Relaxed structures from a DFT study of an ordered alloy with Al on 1 of 4 Ga sites in GaN (P63mc); wurtzite structure, neutral Ga3AlN4 cell of symmetry P3m1, Al fills whole (0001) planes, in tension along [0001]

They can include metastable forms, forms that only their symmetry keeps from distorting, and reference structures, such as a clean host or a free molecule. Many lattices were held, and may come from another functional.

The crystal with its guest (Ga3AlN4), relaxed in r2SCAN with its tensile strain held at 1% and its other strains free:
{"group": "P3m1", "cell": {"a": 3.16, "c": 10.392}, "sites": [["Al", "1c", "2/3", "1/3", 0.9999], ["Ga", "1a", 0, 0, 0.2474], ["Ga", "1a", 0, 0, 0.7536], ["Ga", "1c", "2/3", "1/3", 0.5004], ["N", "1a", 0, 0, 0.4367], ["N", "1a", 0, 0, 0.9436], ["N", "1c", "2/3", "1/3", 0.1826], ["N", "1c", "2/3", "1/3", 0.6897]]}

The crystal with its guest (Ga3AlN4), relaxed in r2SCAN with its tensile strain held at 2.5% and its other strains free:
{"group": "P3m1", "cell": {"a": 3.152, "c": 10.546}, "sites": [["Al", "1a", 0, 0, 0.0004], ["Ga", "1a", 0, 0, 0.501], ["Ga", "1b", "1/3", "2/3", 0.248], ["Ga", "1b", "1/3", "2/3", 0.7542], ["N", "1a", 0, 0, 0.1821], ["N", "1a", 0, 0, 0.6891], ["N", "1b", "1/3", "2/3", 0.4361], ["N", "1b", "1/3", "2/3", 0.9431]]}

The crystal with its guest (Ga3AlN4), relaxed in r2SCAN with its tensile strain held at 5% and its other strains free:
{"group": "P3m1", "cell": {"a": 3.141, "c": 10.804}, "sites": [["Al", "1b", "1/3", "2/3", 0.001], ["Ga", "1b", "1/3", "2/3", 0.5016], ["Ga", "1c", "2/3", "1/3", 0.2488], ["Ga", "1c", "2/3", "1/3", 0.7549], ["N", "1b", "1/3", "2/3", 0.1813], ["N", "1b", "1/3", "2/3", 0.6884], ["N", "1c", "2/3", "1/3", 0.4354], ["N", "1c", "2/3", "1/3", 0.9426]]}

The crystal with its guest (Ga3AlN4), relaxed in r2SCAN with its tensile strain held at 7.5% and its other strains free:
{"group": "P3m1", "cell": {"a": 3.133, "c": 11.061}, "sites": [["Al", "1c", "2/3", "1/3", 0.0013], ["Ga", "1a", 0, 0, 0.2491], ["Ga", "1a", 0, 0, 0.755], ["Ga", "1c", "2/3", "1/3", 0.5019], ["N", "1a", 0, 0, 0.4352], ["N", "1a", 0, 0, 0.9425], ["N", "1c", "2/3", "1/3", 0.1809], ["N", "1c", "2/3", "1/3", 0.6882]]}

The crystal with its guest (Ga3AlN4), relaxed in r2SCAN with its tensile strain held at 10% and its other strains free:
{"group": "P3m1", "cell": {"a": 3.127, "c": 11.318}, "sites": [["Al", "1b", "1/3", "2/3", 0.0013], ["Ga", "1b", "1/3", "2/3", 0.5017], ["Ga", "1c", "2/3", "1/3", 0.2485], ["Ga", "1c", "2/3", "1/3", 0.755], ["N", "1b", "1/3", "2/3", 0.181], ["N", "1b", "1/3", "2/3", 0.6884], ["N", "1c", "2/3", "1/3", 0.4352], ["N", "1c", "2/3", "1/3", 0.943]]}

The crystal with its guest (Ga3AlN4), relaxed in r2SCAN with its tensile strain held at 12.5% and its other strains free:
{"group": "P3m1", "cell": {"a": 3.126, "c": 11.575}, "sites": [["Al", "1b", "1/3", "2/3", 0.0004], ["Ga", "1b", "1/3", "2/3", 0.5003], ["Ga", "1c", "2/3", "1/3", 0.2472], ["Ga", "1c", "2/3", "1/3", 0.7539], ["N", "1b", "1/3", "2/3", 0.1815], ["N", "1b", "1/3", "2/3", 0.6896], ["N", "1c", "2/3", "1/3", 0.4361], ["N", "1c", "2/3", "1/3", 0.9448]]}

The crystal with its guest (Ga3AlN4), relaxed in r2SCAN with its tensile strain held at 17.5% and its other strains free:
{"group": "P3m1", "cell": {"a": 3.136, "c": 12.09}, "sites": [["Al", "1b", "1/3", "2/3", 0.9976], ["Ga", "1b", "1/3", "2/3", 0.4939], ["Ga", "1c", "2/3", "1/3", 0.2405], ["Ga", "1c", "2/3", "1/3", 0.7487], ["N", "1b", "1/3", "2/3", 0.1857], ["N", "1b", "1/3", "2/3", 0.6947], ["N", "1c", "2/3", "1/3", 0.44], ["N", "1c", "2/3", "1/3", 0.9528]]}

The crystal with its guest (Ga3AlN4), relaxed in r2SCAN with its tensile strain held at 16.25% and its other strains free:
{"group": "P3m1", "cell": {"a": 3.131, "c": 11.961}, "sites": [["Al", "1a", 0, 0, 0.9987], ["Ga", "1a", 0, 0, 0.4963], ["Ga", "1b", "1/3", "2/3", 0.2432], ["Ga", "1b", "1/3", "2/3", 0.7506], ["N", "1a", 0, 0, 0.1841], ["N", "1a", 0, 0, 0.6928], ["N", "1b", "1/3", "2/3", 0.4386], ["N", "1b", "1/3", "2/3", 0.9496]]}

The crystal with its guest (Ga3AlN4), relaxed in r2SCAN with its tensile strain held at 15.62% and its other strains free:
{"group": "P3m1", "cell": {"a": 3.129, "c": 11.896}, "sites": [["Al", "1b", "1/3", "2/3", 0.9991], ["Ga", "1b", "1/3", "2/3", 0.4972], ["Ga", "1c", "2/3", "1/3", 0.244], ["Ga", "1c", "2/3", "1/3", 0.7514], ["N", "1b", "1/3", "2/3", 0.1835], ["N", "1b", "1/3", "2/3", 0.6921], ["N", "1c", "2/3", "1/3", 0.438], ["N", "1c", "2/3", "1/3", 0.9486]]}

The crystal with its guest (Ga3AlN4), relaxed in r2SCAN with its tensile strain held at 14.52% and its other strains free:
{"group": "P3m1", "cell": {"a": 3.127, "c": 11.783}, "sites": [["Al", "1b", "1/3", "2/3", 0.9998], ["Ga", "1b", "1/3", "2/3", 0.4985], ["Ga", "1c", "2/3", "1/3", 0.2454], ["Ga", "1c", "2/3", "1/3", 0.7526], ["N", "1b", "1/3", "2/3", 0.1827], ["N", "1b", "1/3", "2/3", 0.691], ["N", "1c", "2/3", "1/3", 0.4371], ["N", "1c", "2/3", "1/3", 0.9469]]}

The crystal with its guest (Ga3AlN4), relaxed in r2SCAN with its tensile strain held at 15% and its other strains free:
{"group": "P3m1", "cell": {"a": 3.128, "c": 11.832}, "sites": [["Al", "1c", "2/3", "1/3", 0.9997], ["Ga", "1a", 0, 0, 0.2451], ["Ga", "1a", 0, 0, 0.7517], ["Ga", "1c", "2/3", "1/3", 0.4978], ["N", "1a", 0, 0, 0.4374], ["N", "1a", 0, 0, 0.9479], ["N", "1c", "2/3", "1/3", 0.1834], ["N", "1c", "2/3", "1/3", 0.691]]}

The crystal with its guest (Ga3AlN4), relaxed in r2SCAN with its tensile strain held at 14.03% and its other strains free:
{"group": "P3m1", "cell": {"a": 3.126, "c": 11.733}, "sites": [["Al", "1b", "1/3", "2/3", 0], ["Ga", "1b", "1/3", "2/3", 0.4993], ["Ga", "1c", "2/3", "1/3", 0.246], ["Ga", "1c", "2/3", "1/3", 0.753], ["N", "1b", "1/3", "2/3", 0.1823], ["N", "1b", "1/3", "2/3", 0.6904], ["N", "1c", "2/3", "1/3", 0.4368], ["N", "1c", "2/3", "1/3", 0.9462]]}

The crystal with its guest (Ga3AlN4), relaxed in PBEsol with its tensile strain held at 1% and its other strains free:
{"group": "P3m1", "cell": {"a": 3.161, "c": 10.394}, "sites": [["Al", "1c", "2/3", "1/3", 0.9998], ["Ga", "1a", 0, 0, 0.2478], ["Ga", "1a", 0, 0, 0.7535], ["Ga", "1c", "2/3", "1/3", 0.5004], ["N", "1a", 0, 0, 0.4368], ["N", "1a", 0, 0, 0.9431], ["N", "1c", "2/3", "1/3", 0.1831], ["N", "1c", "2/3", "1/3", 0.6895]]}

The crystal with its guest (Ga3AlN4), relaxed in PBEsol with its tensile strain held at 2.5% and its other strains free:
{"group": "P3m1", "cell": {"a": 3.153, "c": 10.549}, "sites": [["Al", "1a", 0, 0, 0.0003], ["Ga", "1a", 0, 0, 0.501], ["Ga", "1b", "1/3", "2/3", 0.2484], ["Ga", "1b", "1/3", "2/3", 0.754], ["N", "1a", 0, 0, 0.1825], ["N", "1a", 0, 0, 0.6889], ["N", "1b", "1/3", "2/3", 0.4362], ["N", "1b", "1/3", "2/3", 0.9425]]}

The crystal with its guest (Ga3AlN4), relaxed in PBEsol with its tensile strain held at 5% and its other strains free:
{"group": "P3m1", "cell": {"a": 3.141, "c": 10.806}, "sites": [["Al", "1a", 0, 0, 0.001], ["Ga", "1a", 0, 0, 0.5018], ["Ga", "1b", "1/3", "2/3", 0.2493], ["Ga", "1b", "1/3", "2/3", 0.7547], ["N", "1a", 0, 0, 0.1817], ["N", "1a", 0, 0, 0.6882], ["N", "1b", "1/3", "2/3", 0.4354], ["N", "1b", "1/3", "2/3", 0.9418]]}

The crystal with its guest (Ga3AlN4), relaxed in PBEsol with its tensile strain held at 7.5% and its other strains free:
{"group": "P3m1", "cell": {"a": 3.133, "c": 11.063}, "sites": [["Al", "1b", "1/3", "2/3", 0.0013], ["Ga", "1b", "1/3", "2/3", 0.5023], ["Ga", "1c", "2/3", "1/3", 0.2495], ["Ga", "1c", "2/3", "1/3", 0.755], ["N", "1b", "1/3", "2/3", 0.1812], ["N", "1b", "1/3", "2/3", 0.6881], ["N", "1c", "2/3", "1/3", 0.4351], ["N", "1c", "2/3", "1/3", 0.9417]]}

The crystal with its guest (Ga3AlN4), relaxed in PBEsol with its tensile strain held at 10% and its other strains free:
{"group": "P3m1", "cell": {"a": 3.127, "c": 11.321}, "sites": [["Al", "1b", "1/3", "2/3", 0.0014], ["Ga", "1b", "1/3", "2/3", 0.502], ["Ga", "1c", "2/3", "1/3", 0.2493], ["Ga", "1c", "2/3", "1/3", 0.755], ["N", "1b", "1/3", "2/3", 0.1812], ["N", "1b", "1/3", "2/3", 0.6879], ["N", "1c", "2/3", "1/3", 0.4351], ["N", "1c", "2/3", "1/3", 0.942]]}

The crystal with its guest (Ga3AlN4), relaxed in PBEsol with its tensile strain held at 12.5% and its other strains free:
{"group": "P3m1", "cell": {"a": 3.124, "c": 11.578}, "sites": [["Al", "1b", "1/3", "2/3", 0.0008], ["Ga", "1b", "1/3", "2/3", 0.5011], ["Ga", "1c", "2/3", "1/3", 0.2482], ["Ga", "1c", "2/3", "1/3", 0.7542], ["N", "1b", "1/3", "2/3", 0.1818], ["N", "1b", "1/3", "2/3", 0.6888], ["N", "1c", "2/3", "1/3", 0.4357], ["N", "1c", "2/3", "1/3", 0.9432]]}

The crystal with its guest (Ga3AlN4), relaxed in PBEsol with its tensile strain held at 17.5% and its other strains free:
{"group": "P3m1", "cell": {"a": 3.135, "c": 12.093}, "sites": [["Al", "1a", 0, 0, 0.9978], ["Ga", "1a", 0, 0, 0.495], ["Ga", "1b", "1/3", "2/3", 0.2415], ["Ga", "1b", "1/3", "2/3", 0.7494], ["N", "1a", 0, 0, 0.1858], ["N", "1a", 0, 0, 0.6941], ["N", "1b", "1/3", "2/3", 0.4395], ["N", "1b", "1/3", "2/3", 0.9509]]}

The crystal with its guest (Ga3AlN4), relaxed in PBEsol with its tensile strain held at 16.25% and its other strains free:
{"group": "P3m1", "cell": {"a": 3.129, "c": 11.964}, "sites": [["Al", "1a", 0, 0, 0.9989], ["Ga", "1a", 0, 0, 0.4975], ["Ga", "1b", "1/3", "2/3", 0.2442], ["Ga", "1b", "1/3", "2/3", 0.7514], ["N", "1a", 0, 0, 0.1841], ["N", "1a", 0, 0, 0.6919], ["N", "1b", "1/3", "2/3", 0.438], ["N", "1b", "1/3", "2/3", 0.9477]]}

The crystal with its guest (Ga3AlN4), relaxed in PBEsol with its tensile strain held at 15% and its other strains free:
{"group": "P3m1", "cell": {"a": 3.127, "c": 11.835}, "sites": [["Al", "1a", 0, 0, 0.9997], ["Ga", "1a", 0, 0, 0.4988], ["Ga", "1b", "1/3", "2/3", 0.246], ["Ga", "1b", "1/3", "2/3", 0.7524], ["N", "1a", 0, 0, 0.1832], ["N", "1a", 0, 0, 0.6906], ["N", "1b", "1/3", "2/3", 0.4371], ["N", "1b", "1/3", "2/3", 0.9461]]}

The crystal with its guest (Ga3AlN4), relaxed in PBEsol with its tensile strain held at 14.34% and its other strains free:
{"group": "P3m1", "cell": {"a": 3.126, "c": 11.767}, "sites": [["Al", "1b", "1/3", "2/3", 0], ["Ga", "1b", "1/3", "2/3", 0.4995], ["Ga", "1c", "2/3", "1/3", 0.2466], ["Ga", "1c", "2/3", "1/3", 0.753], ["N", "1b", "1/3", "2/3", 0.1826], ["N", "1b", "1/3", "2/3", 0.6901], ["N", "1c", "2/3", "1/3", 0.4368], ["N", "1c", "2/3", "1/3", 0.9453]]}

The crystal with its guest (Ga3AlN4), relaxed in RPBE with its tensile strain held at 1% and its other strains free:
{"group": "P3m1", "cell": {"a": 3.214, "c": 10.568}, "sites": [["Al", "1b", "1/3", "2/3", 0.9999], ["Ga", "1b", "1/3", "2/3", 0.5003], ["Ga", "1c", "2/3", "1/3", 0.247], ["Ga", "1c", "2/3", "1/3", 0.7539], ["N", "1b", "1/3", "2/3", 0.1822], ["N", "1b", "1/3", "2/3", 0.6899], ["N", "1c", "2/3", "1/3", 0.4366], ["N", "1c", "2/3", "1/3", 0.9442]]}

The crystal with its guest (Ga3AlN4), relaxed in RPBE with its tensile strain held at 2.5% and its other strains free:
{"group": "P3m1", "cell": {"a": 3.206, "c": 10.725}, "sites": [["Al", "1b", "1/3", "2/3", 0.0004], ["Ga", "1b", "1/3", "2/3", 0.5008], ["Ga", "1c", "2/3", "1/3", 0.2475], ["Ga", "1c", "2/3", "1/3", 0.7544], ["N", "1b", "1/3", "2/3", 0.1816], ["N", "1b", "1/3", "2/3", 0.6894], ["N", "1c", "2/3", "1/3", 0.436], ["N", "1c", "2/3", "1/3", 0.9438]]}

The crystal with its guest (Ga3AlN4), relaxed in RPBE with its tensile strain held at 5% and its other strains free:
{"group": "P3m1", "cell": {"a": 3.196, "c": 10.987}, "sites": [["Al", "1b", "1/3", "2/3", 0.001], ["Ga", "1b", "1/3", "2/3", 0.5013], ["Ga", "1c", "2/3", "1/3", 0.2481], ["Ga", "1c", "2/3", "1/3", 0.755], ["N", "1b", "1/3", "2/3", 0.181], ["N", "1b", "1/3", "2/3", 0.6888], ["N", "1c", "2/3", "1/3", 0.4354], ["N", "1c", "2/3", "1/3", 0.9435]]}

The crystal with its guest (Ga3AlN4), relaxed in RPBE with its tensile strain held at 7.5% and its other strains free:
{"group": "P3m1", "cell": {"a": 3.189, "c": 11.249}, "sites": [["Al", "1b", "1/3", "2/3", 0.0011], ["Ga", "1b", "1/3", "2/3", 0.5013], ["Ga", "1c", "2/3", "1/3", 0.248], ["Ga", "1c", "2/3", "1/3", 0.7553], ["N", "1b", "1/3", "2/3", 0.1806], ["N", "1b", "1/3", "2/3", 0.6888], ["N", "1c", "2/3", "1/3", 0.4352], ["N", "1c", "2/3", "1/3", 0.9438]]}

The crystal with its guest (Ga3AlN4), relaxed in RPBE with its tensile strain held at 10% and its other strains free:
{"group": "P3m1", "cell": {"a": 3.185, "c": 11.51}, "sites": [["Al", "1b", "1/3", "2/3", 0.001], ["Ga", "1b", "1/3", "2/3", 0.5008], ["Ga", "1c", "2/3", "1/3", 0.2472], ["Ga", "1c", "2/3", "1/3", 0.7547], ["N", "1b", "1/3", "2/3", 0.1808], ["N", "1b", "1/3", "2/3", 0.6895], ["N", "1c", "2/3", "1/3", 0.4356], ["N", "1c", "2/3", "1/3", 0.9446]]}

The crystal with its guest (Ga3AlN4), relaxed in RPBE with its tensile strain held at 15% and its other strains free:
{"group": "P3m1", "cell": {"a": 3.188, "c": 12.033}, "sites": [["Al", "1b", "1/3", "2/3", 0.9987], ["Ga", "1b", "1/3", "2/3", 0.4959], ["Ga", "1c", "2/3", "1/3", 0.2417], ["Ga", "1c", "2/3", "1/3", 0.751], ["N", "1b", "1/3", "2/3", 0.1832], ["N", "1b", "1/3", "2/3", 0.6938], ["N", "1c", "2/3", "1/3", 0.4386], ["N", "1c", "2/3", "1/3", 0.9511]]}

The crystal with its guest (Ga3AlN4), relaxed in RPBE with its tensile strain held at 13.75% and its other strains free:
{"group": "P3m1", "cell": {"a": 3.186, "c": 11.903}, "sites": [["Al", "1c", "2/3", "1/3", 0.9998], ["Ga", "1a", 0, 0, 0.2436], ["Ga", "1a", 0, 0, 0.7525], ["Ga", "1c", "2/3", "1/3", 0.4976], ["N", "1a", 0, 0, 0.4374], ["N", "1a", 0, 0, 0.9487], ["N", "1c", "2/3", "1/3", 0.1825], ["N", "1c", "2/3", "1/3", 0.6919]]}

The crystal with its guest (Ga3AlN4), relaxed in RPBE with its tensile strain held at 12.5% and its other strains free:
{"group": "P3m1", "cell": {"a": 3.184, "c": 11.772}, "sites": [["Al", "1a", 0, 0, 0.0003], ["Ga", "1a", 0, 0, 0.4989], ["Ga", "1b", "1/3", "2/3", 0.2452], ["Ga", "1b", "1/3", "2/3", 0.7534], ["N", "1a", 0, 0, 0.1817], ["N", "1a", 0, 0, 0.6908], ["N", "1b", "1/3", "2/3", 0.4365], ["N", "1b", "1/3", "2/3", 0.9472]]}
